Relaxed surfaces of PtMg7Ca24O32 (C2/m)

Miller indices refer to the conventional cell with roughly a = 11.6 Å, b = 13.1 Å, c = 10.9 Å, beta = 98.5°. A slab's termination, or an adsorbate's site, needn't be the most stable one. Unless it was free, the lattice is the bulk crystal's, which may come from another functional.

A (201) slab (72 Ca, 21 Mg, 96 O and 3 Pt atoms), relaxed in r2SCAN with the first 64 atoms held:
192
Lattice="13.0904 0 0 6.5452 13.1121 0 0 0 27.5569" pbc="T T F"
O 13.09 9.838 12.28
O 6.545 6.557 12.559
O 3.254 3.255 12.749
O 9.836 3.255 12.749
O 13.09 3.261 12.743
Ca 4.873 4.917 12.72
Ca 8.217 4.917 12.72
Ca 11.465 4.917 12.72
Ca 14.716 4.917 12.72
O 9.836 6.58 12.69
O 13.09 6.574 12.696
O 16.344 6.58 12.69
Ca 4.892 8.221 12.685
Ca 8.198 8.221 12.685
Ca 11.494 8.244 12.665
Ca 14.687 8.244 12.665
O 6.545 9.85 12.742
O 9.808 9.859 12.734
O 16.372 9.859 12.734
Ca 11.491 11.427 12.681
Ca 14.69 11.427 12.681
O 9.827 13.088 12.705
O 13.09 13.097 12.698
O 16.354 13.088 12.705
Ca 1.597 1.591 12.774
Ca 4.892 1.614 12.755
Ca 8.198 1.614 12.755
Ca 11.494 1.591 12.774
Ca 8.145 11.52 12.758
Ca 18.036 11.52 12.758
O 6.545 3.278 12.881
O 6.545 13.109 13.159
Ca 6.545 6.559 14.933
Mg 6.545 3.262 15.05
O 4.916 1.714 15.118
O 8.174 1.714 15.118
O 1.689 1.767 15.146
O 11.402 1.767 15.146
Mg 3.273 3.279 15.105
Mg 9.818 3.279 15.105
O 4.856 4.791 15.064
O 8.234 4.791 15.064
O 11.461 4.844 15.092
O 14.719 4.844 15.092
Ca 9.82 6.57 15.088
Ca 13.09 6.589 15.092
Ca 16.361 6.57 15.088
O 4.875 8.337 15.054
O 8.215 8.337 15.054
O 11.492 8.396 15.099
O 14.688 8.396 15.099
Mg 6.545 9.835 15.105
Mg 9.762 9.835 15.105
Pt 13.09 9.835 15.105
Mg 16.418 9.835 15.105
O 11.492 11.274 15.11
O 14.688 11.274 15.11
Ca 9.82 13.1 15.121
Ca 13.09 13.081 15.118
Ca 16.361 13.1 15.121
Mg 13.09 3.296 15.16
O 8.215 11.333 15.156
O 17.966 11.333 15.156
Ca 6.545 13.111 15.276
O 0 -0.001 7.222
Ca 1.576 1.559 7.907
Ca 11.514 1.559 7.907
O 13.09 9.836 7.864
Ca 8.12 11.553 7.899
Ca 18.061 11.553 7.899
Ca 4.9 1.625 8.044
Ca 8.191 1.625 8.044
Ca 11.455 4.919 8.035
Ca 14.726 4.919 8.035
Ca 4.916 8.18 8.038
Ca 8.175 8.18 8.038
Ca 11.437 8.163 7.963
Ca 14.744 8.163 7.963
O 9.797 9.855 8.015
O 16.383 9.855 8.015
Ca 11.433 11.51 7.959
Ca 14.748 11.51 7.959
O 6.545 0.006 8.142
O 3.251 3.255 8.051
O 6.545 3.275 8.089
O 9.839 3.255 8.051
O 13.09 3.266 8.072
Ca 4.907 4.932 8.06
Ca 8.183 4.932 8.06
O 3.278 6.547 8.134
O 9.813 6.547 8.134
O 13.09 6.552 8.13
O 6.545 9.843 8.064
O 3.263 0.008 8.15
O 9.827 0.008 8.15
O 6.545 6.55 8.188
Ca 13.09 9.836 10.168
O 1.578 1.429 10.33
O 11.512 1.429 10.33
Mg 9.841 6.566 10.324
Mg 13.09 6.554 10.297
Mg 16.339 6.566 10.324
O 4.9 8.119 10.34
O 8.191 8.119 10.34
O 11.423 8.071 10.285
O 14.757 8.071 10.285
Ca 9.821 9.852 10.33
Ca 16.36 9.852 10.33
O 11.42 11.61 10.289
O 14.761 11.61 10.289
O 8.123 11.679 10.318
O 18.057 11.679 10.318
Pt 6.545 13.111 10.304
Mg 9.857 13.102 10.295
Mg 13.09 13.1 10.316
Mg 16.324 13.102 10.295
O 4.895 1.531 10.369
O 8.196 1.531 10.369
Ca 13.09 3.246 10.363
Ca 3.252 3.257 10.37
Ca 6.545 3.272 10.411
Ca 9.839 3.257 10.37
O 4.878 4.998 10.364
O 8.213 4.998 10.364
O 11.466 5.009 10.352
O 14.715 5.009 10.352
Mg 6.545 6.569 10.374
Ca 6.545 9.869 10.352
O 6.545 6.562 17.051
O 13.09 3.274 17.413
Ca 1.659 1.659 17.503
Ca 4.919 1.672 17.476
Ca 8.171 1.672 17.476
Ca 11.431 1.659 17.503
O 3.292 3.303 17.48
O 6.545 3.304 17.484
O 9.798 3.303 17.48
Ca 11.445 4.913 17.463
Ca 14.736 4.913 17.463
Ca 4.958 4.969 17.453
Ca 8.132 4.969 17.453
O 9.837 6.579 17.505
O 13.09 6.574 17.505
O 16.343 6.579 17.505
Ca 4.956 8.151 17.469
Ca 8.134 8.151 17.469
Ca 11.495 8.262 17.537
Ca 14.685 8.262 17.537
O 6.545 9.815 17.482
O 9.813 9.812 17.505
O 16.368 9.812 17.505
Ca 8.194 11.428 17.518
Ca 11.499 11.405 17.549
Ca 14.682 11.405 17.549
Ca 17.987 11.428 17.518
O 9.838 13.093 17.517
O 13.09 13.097 17.515
O 16.343 13.093 17.517
O 6.545 13.109 17.603
O 13.09 9.836 18.026
Mg 3.299 -0.001 19.672
Mg 6.545 0.05 19.675
Mg 9.791 -0.001 19.672
Mg 13.09 6.543 19.663
Mg 9.86 6.565 19.666
Mg 16.32 6.565 19.666
Mg 6.545 13.066 19.674
O 1.663 1.53 19.82
O 11.427 1.53 19.82
O 4.928 1.568 19.803
O 8.162 1.568 19.803
O 11.457 5.012 19.79
O 14.724 5.012 19.79
O 4.922 5.122 19.843
O 8.168 5.122 19.843
O 8.167 11.55 19.835
O 18.014 11.55 19.835
Ca 3.276 3.28 19.885
Ca 6.545 3.345 19.906
Ca 9.814 3.28 19.885
Ca 13.09 3.268 19.892
Pt 6.545 6.562 19.913
O 4.937 8.004 19.85
O 8.154 8.004 19.85
O 11.405 8.028 19.881
O 14.776 8.028 19.881
Ca 6.545 9.778 19.932
Ca 9.82 9.84 19.92
Ca 16.361 9.84 19.92
O 11.401 11.64 19.886
O 14.78 11.64 19.886
Ca 13.09 9.841 20.147

A (021) slab (48 Ca, 14 Mg, 64 O and 2 Pt atoms), relaxed in r2SCAN:
128
Lattice="11.5753 0 0 4.1508 12.635 0 0 0 26.1899" pbc="T T F"
Ca 5.241 1.886 7.382
Ca 7.25 8.218 7.561
O 6.078 0.075 8.123
Mg 12.053 4.925 8.117
Mg 14.02 11.184 8.096
O 2.068 5.954 8.222
O 8.086 6.376 8.172
O 15.537 12.295 8.159
O 8.812 9.351 8.442
O 12.461 3.168 8.537
O 14.574 9.445 8.498
Ca 1.501 1.077 8.624
O 3.55 1.846 8.633
O 6.655 3.077 8.554
Ca 3.718 7.397 8.783
Ca 10.684 10.579 8.785
Ca 8.617 4.291 8.909
Ca 3.061 4.049 8.986
Ca 9.857 7.464 9.028
Ca 5.052 10.495 8.997
Ca 7.766 1.167 9.065
O 5.817 8.358 9.242
O 10.785 5.361 9.517
O 12.777 11.643 9.509
O 9.645 2.338 9.712
O 11.75 8.641 9.687
O 6.911 11.555 9.73
O 4.93 5.153 9.773
Ca 4.618 0.262 10.008
Ca 6.839 6.476 10.21
Ca 10.561 0.284 10.332
Mg 11.451 3.236 10.318
Ca 12.705 6.597 10.329
Mg 13.538 9.542 10.333
Mg 8.021 9.833 10.318
Pt 5.733 3.318 10.417
O 9.775 10.902 10.895
O 8.062 4.729 11.044
O 2.977 7.756 11.027
O 4.074 10.874 11.037
O 0.851 1.47 11.066
O 6.59 1.491 11.1
O 2.081 4.551 11.057
O 8.763 7.817 11.079
Ca 2.856 2.523 11.682
Ca 8.68 2.62 11.749
Ca 3.964 5.713 11.748
Ca 9.825 5.759 11.731
Ca 4.958 8.835 11.655
Ca 10.761 8.889 11.706
Ca 5.995 12.034 11.693
Ca 11.744 12.003 11.666
O 9.533 0.507 12.342
O 6.994 9.904 12.306
O 12.758 9.941 12.319
O 3.855 0.606 12.387
O 4.941 3.54 12.364
O 10.778 3.609 12.397
O 5.973 6.909 12.408
O 11.796 6.893 12.426
Mg 7.861 8.033 13.001
Mg 5.682 1.6 13.057
Mg 11.681 1.79 13.133
Ca 12.662 4.84 13.13
Ca 6.888 4.875 13.07
Ca 8.852 11.186 13.06
Ca 14.626 11.151 13.12
Mg 13.653 7.993 13.189
O 1.932 2.784 13.803
O 7.83 2.883 13.848
O 3.965 9.117 13.782
O 9.718 9.132 13.764
O 10.736 12.416 13.793
O 4.997 12.486 13.826
O 2.944 6.122 13.884
O 8.756 6.085 13.871
Ca 8.683 0.77 14.441
Ca 5.975 10.312 14.442
Ca 2.932 0.867 14.508
Ca 3.943 3.992 14.497
Ca 9.77 4.022 14.524
Ca 10.752 7.136 14.484
Ca 4.981 7.19 14.534
Ca 11.689 10.267 14.459
O 4.937 1.921 15.124
O 10.773 1.9 15.09
O 12.751 8.208 15.111
O 13.452 11.296 15.146
O 7.857 11.475 15.133
O 5.864 5.151 15.153
O 6.962 8.27 15.163
O 11.739 5.124 15.295
Pt 0.055 0.072 15.773
Mg 5.912 0.155 15.872
Ca 6.802 3.106 15.858
Mg 13.493 6.193 15.872
Mg 7.975 6.484 15.857
Ca 8.809 9.429 15.861
Ca 14.675 9.549 15.98
Ca 1.17 3.129 16.181
O 5.008 10.873 16.417
O 7.718 1.053 16.478
O 3.028 4.471 16.46
O 9.764 7.385 16.503
O 8.737 4.382 16.681
O 10.729 10.664 16.673
O 4.122 7.667 16.948
Ca 9.597 2.224 17.125
Ca 4.886 5.531 17.193
Ca 11.657 8.561 17.162
Ca 6.877 11.977 17.204
Ca 12.896 11.735 17.281
Ca 10.83 5.447 17.405
Ca 6.22 8.628 17.407
O 10.708 0.314 17.636
O 2.238 1.545 17.557
Ca 4.287 2.313 17.566
O 4.902 0.223 17.653
O 6.94 6.58 17.692
O 12.701 6.674 17.748
O 5.977 3.73 18.031
O 13.428 9.65 18.018
O 7.871 10.071 17.968
O 11.285 3.316 18.067
Mg 7.494 4.842 18.094
Mg 9.461 11.101 18.073
Ca 2.689 7.807 18.629
Ca 0.547 1.505 18.808

A (11-1) slab (48 Ca, 14 Mg, 64 O and 2 Pt atoms), relaxed in r2SCAN with the first 53 atoms held:
128
Lattice="8.7371 0 0 -2.1536 13.1238 0 0 0 29.3345" pbc="T T F"
Mg 3.834 2.46 11.993
Ca 3.312 5.764 12.029
Mg 2.757 9.022 11.993
Ca 2.202 12.279 11.956
O 5.619 1.134 12.296
O 5.13 4.383 12.448
O 4.582 7.729 12.377
O 4.048 10.949 12.404
Ca 6.946 3.036 12.936
Ca 6.457 6.352 12.914
Ca 5.908 9.632 12.879
Ca 5.349 12.909 12.87
O 0.086 1.76 13.309
O -0.977 8.315 13.35
O -1.509 11.539 13.386
O -0.409 4.954 13.517
Mg 1.424 3.669 13.748
Ca 1.879 0.397 13.759
Ca 0.862 7.008 13.849
Mg 0.329 10.304 13.774
O 3.117 2.389 14.118
O 2.16 8.988 14.1
O 2.693 5.612 14.236
O 1.519 12.068 14.193
Ca 4.969 0.884 14.637
Ca 4.549 4.239 14.681
Ca 4.002 7.592 14.683
Ca 3.475 10.853 14.651
O 6.125 2.614 15.032
O 5.328 9.54 15.131
O 4.815 12.705 15.184
O 5.934 6.155 15.261
Ca 8.129 1.63 15.535
Pt 7.668 4.919 15.563
Ca 7.207 8.209 15.591
Mg 6.591 11.481 15.563
O 0.664 3.684 15.866
O -0.37 10.257 15.942
O 1.271 0.298 15.995
O 0.474 7.224 16.095
Ca 2.597 2.246 16.443
Ca 2.05 5.6 16.445
Ca 1.63 8.954 16.49
Ca 0.97 12.11 16.475
O 3.906 4.227 16.89
O 2.926 10.894 16.933
O 4.438 0.851 17.027
O 3.482 7.449 17.008
Ca 5.737 2.83 17.277
Mg 5.175 6.17 17.379
Ca 4.719 9.441 17.367
Mg 4.116 12.659 17.352
O 7.007 4.885 17.609
Ca 4.115 12.801 7.505
Ca 5.039 6.2 7.561
O 6.7 5.005 8.026
O 5.758 11.572 8.008
O 7.342 1.312 8.258
Ca -0.506 3.377 8.312
O 6.075 7.859 8.307
Ca -1.579 9.825 8.302
Pt 0.346 0.127 8.364
O 1.396 1.967 8.769
Mg -1 6.628 8.753
O -0.226 11.851 8.785
O 0.25 8.455 8.85
O 0.772 5.296 8.992
Ca 3.198 0.646 9.263
Ca 1.546 10.389 9.307
O 2.88 12.349 9.317
Ca 2.611 3.841 9.377
Ca 2.081 7.192 9.361
O 3.913 5.784 9.456
O 4.481 2.497 9.952
O 3.393 9.063 9.969
Ca 5.751 4.472 10.14
Ca 4.693 11.107 10.129
Mg 5.252 8.024 10.204
Mg 6.402 1.371 10.278
O 7.576 3.159 10.613
O 6.495 9.727 10.582
O 7.073 6.502 10.712
O 5.785 13.088 10.803
Ca 0.648 1.785 11.035
Ca -0.992 11.738 11.022
Ca -0.365 8.44 11.136
Ca 0.162 5.095 11.166
O 2.563 0.524 11.478
O 1.514 7.119 11.574
O 0.961 10.327 11.575
O 2.05 3.748 11.652
O 7.523 1.446 17.797
O 6.477 8.001 17.821
O 5.897 11.424 17.757
Ca 0.149 3.475 18.184
Ca -0.331 6.79 18.226
Ca -0.894 10.041 18.239
Ca 0.67 0.185 18.272
O 2.049 2.134 18.725
O 1.383 5.354 18.662
O 0.328 11.948 18.704
O 1.047 8.739 18.795
Ca 3.295 4.102 19.144
Mg 3.86 0.964 19.173
Mg 2.826 7.579 19.208
Ca 2.254 10.711 19.209
O 5.132 2.695 19.497
O 4.078 9.255 19.559
O 4.502 6.08 19.67
O 3.417 12.664 19.759
Ca 6.407 4.608 19.92
Ca 7.008 1.422 20.033
Ca 5.335 11.189 20.011
Ca 5.974 7.979 20.057
O -0.39 3.266 20.406
O 7.529 6.445 20.429
O -1.424 9.816 20.47
O 6.464 13.059 20.484
Mg 1.653 2.251 20.769
Mg 0.641 8.847 20.816
Ca 0.636 5.317 20.886
Ca -0.433 11.893 20.926
O 2.97 0.729 21.108
O 1.918 7.267 21.119
O 2.476 4.055 21.335
O 1.427 10.656 21.393
Ca 3.481 5.928 21.694
Ca 2.39 12.562 21.751

A (11-2) slab (72 Ca, 21 Mg, 96 O and 3 Pt atoms), relaxed in r2SCAN with the first 100 atoms held:
192
Lattice="8.7371 0 0 -3.2229 19.4048 0 0 0 31.0695" pbc="T T F"
Mg -1.062 8.303 11.84
Ca 4.667 13.092 11.788
Mg 1.695 18.005 11.84
Ca 1.946 3.513 11.892
O 0.399 16.049 12.124
O 6.412 6.339 12.152
O 0.676 1.48 12.34
O 3.369 11.16 12.283
Ca -0.928 14.047 12.415
Ca 5.086 4.363 12.453
Ca 2.054 9.223 12.457
Ca 4.807 18.888 12.504
O 0.714 7.304 12.643
O 3.481 16.884 12.61
O 6.507 12.061 12.732
O 3.777 2.357 12.766
Mg 2.508 0.37 13.027
Ca 2.218 14.919 13.022
Ca -0.446 5.27 13.07
Mg 5.2 10.056 13.07
O 4.01 8.261 13.329
O -2.053 17.839 13.322
O 0.947 12.964 13.422
O 7.019 3.238 13.519
Ca 2.714 6.294 13.631
Ca 5.364 15.841 13.64
Ca 5.633 1.244 13.685
Ca -0.379 11.009 13.655
O 0.979 18.722 13.842
O 1.558 4.54 13.9
O 7.038 9.05 13.886
O 4.063 13.847 13.928
Ca -0.259 16.738 14.241
Pt 0.015 2.201 14.255
Ca 5.803 7.069 14.268
Mg 2.772 11.904 14.255
O 1.481 9.96 14.581
O -1.494 14.757 14.624
O 3.986 19.267 14.609
O 4.566 5.085 14.667
Ca 3.134 3.158 14.824
Ca 0.18 7.966 14.869
Ca 5.923 12.798 14.854
Ca 2.83 17.513 14.878
O 1.749 1.164 14.99
O 4.597 10.843 15.088
O 7.597 5.968 15.188
O 1.535 15.546 15.18
Mg 0.344 13.751 15.439
Ca -2.747 18.537 15.439
Mg 6.259 4.032 15.482
Ca 3.327 8.888 15.487
O 4.99 2.046 15.743
O -0.962 11.746 15.777
O 2.064 6.923 15.899
O 4.83 16.503 15.867
Ca 0.737 4.919 16.005
Ca 3.681 0.039 16.056
Ca 6.472 9.76 16.094
Ca 3.49 14.585 16.052
O 8.092 2.922 16.17
O 2.175 12.647 16.226
O 5.145 7.758 16.385
O -0.867 17.468 16.357
Ca 6.821 0.889 16.617
Mg 3.849 5.802 16.669
Ca 0.877 10.715 16.721
Mg -2.131 15.505 16.669
O 2.553 3.847 16.954
O 5.343 13.541 16.982
O 2.3 18.362 17.113
Ca 1.226 1.844 17.245
O -0.394 8.682 17.169
Ca 6.961 6.686 17.334
Ca 4.017 11.565 17.282
Ca 0.985 16.425 17.286
O 5.634 4.681 17.439
O -0.355 14.506 17.472
O 2.708 9.559 17.595
O 5.437 19.263 17.562
Ca 4.371 2.716 17.851
Mg 1.439 7.572 17.856
Ca -1.515 12.472 17.9
Mg 4.131 17.258 17.899
O 0.101 5.636 18.151
O 2.941 15.463 18.159
O 3.101 0.761 18.251
O 5.949 10.44 18.348
Ca 7.517 3.638 18.47
Ca 4.564 8.446 18.514
Ca 1.645 13.496 18.461
Ca -1.448 18.211 18.484
O 3.132 6.519 18.671
O 0.489 11.742 18.73
O 5.969 16.252 18.715
O 6.217 1.644 18.758
Ca 1.895 4.535 19.071
Pt -1.054 9.403 19.084
Ca 4.734 14.271 19.097
Mg 1.703 19.106 19.084
Ca 5.946 11.52 7.646
O 4.686 9.48 7.924
O -1.508 13.412 7.912
Ca 3.418 7.459 8.179
O -1.031 10.563 8.541
Mg 0.008 12.34 8.575
Ca 0.936 3.717 8.815
O 2.213 5.621 8.764
Ca 6.453 8.534 8.87
Ca 3.586 13.55 8.872
O 1.852 11.665 9.016
O 4.985 15.212 9.013
O 5.133 6.552 9.147
O 8.32 1.745 9.196
Ca 0.729 9.476 9.433
Ca 3.743 19.095 9.432
O 5.018 12.084 9.609
Pt -2.026 14.398 9.639
Mg 3.822 4.743 9.685
O 2.615 2.753 9.774
Ca 3.798 10.313 9.833
O -0.454 7.55 9.903
O 2.463 17.25 9.976
Ca 1.304 0.716 10.101
Ca 6.958 5.599 10.055
Ca 1.084 15.484 10.065
O 2.583 8.334 10.175
O -0.262 13.37 10.305
O 5.547 3.711 10.362
O 5.45 18.185 10.396
Mg 1.343 6.51 10.499
Mg 4.237 16.318 10.566
Ca 4.348 1.656 10.67
Ca -1.762 11.287 10.671
O 0.124 4.549 10.803
O 2.762 14.183 10.839
Ca 7.504 2.543 11.121
O 5.873 9.309 11.051
Ca 4.537 7.416 11.244
Ca -1.464 17.156 11.197
O -0.123 19.106 11.152
Ca 1.529 12.245 11.253
O 6.207 0.547 11.436
O 3.249 5.472 11.506
O 0.176 10.223 11.493
O 5.983 15.188 11.502
O 0.692 2.533 19.411
O 6.147 7.1 19.444
O 0.333 17.174 19.472
Ca 4.955 5.35 19.615
O 3.55 12.26 19.61
Ca -0.868 15.087 19.63
Ca 8.104 0.575 19.704
Ca 2.069 10.37 19.824
O 0.653 8.365 19.89
O 3.482 18.096 19.886
O 3.724 3.426 19.996
O -2.178 13.137 19.961
Mg 5.293 11.116 20.143
Mg 2.667 1.736 20.278
Ca -0.591 6.355 20.373
O 3.968 9.306 20.523
Ca 2.115 16.143 20.541
O 1.012 14.061 20.594
O 7.046 4.331 20.711
Ca 2.591 7.286 20.794
Ca 5.118 16.804 20.812
O 6.95 10.122 20.931
Ca -0.352 12.133 20.872
O -2.288 18.625 20.934
Ca 5.707 2.531 21.018
O 4.269 0.637 21.143
O 1.278 5.263 21.125
O 3.935 14.893 21.123
Mg 2.77 13.32 21.174
Mg 0.138 3.285 21.273
Ca 5.641 8.147 21.446
O 4.363 6.217 21.71
O 7.606 1.478 21.779
O 1.152 10.846 21.827
Ca -0.125 18.107 21.902
Ca -0.126 9.112 22.045
Ca 2.905 19.012 21.963
O 1.842 2.412 22.12
Ca 3.056 4.407 22.156
Mg 6.07 5.289 22.418
O 7.279 6.998 22.396
O 1.843 17.299 22.362
Ca 0.694 0.605 22.79
O 5.001 3.572 22.93
Ca 3.664 1.632 23.324
O -0.705 19.314 23.656
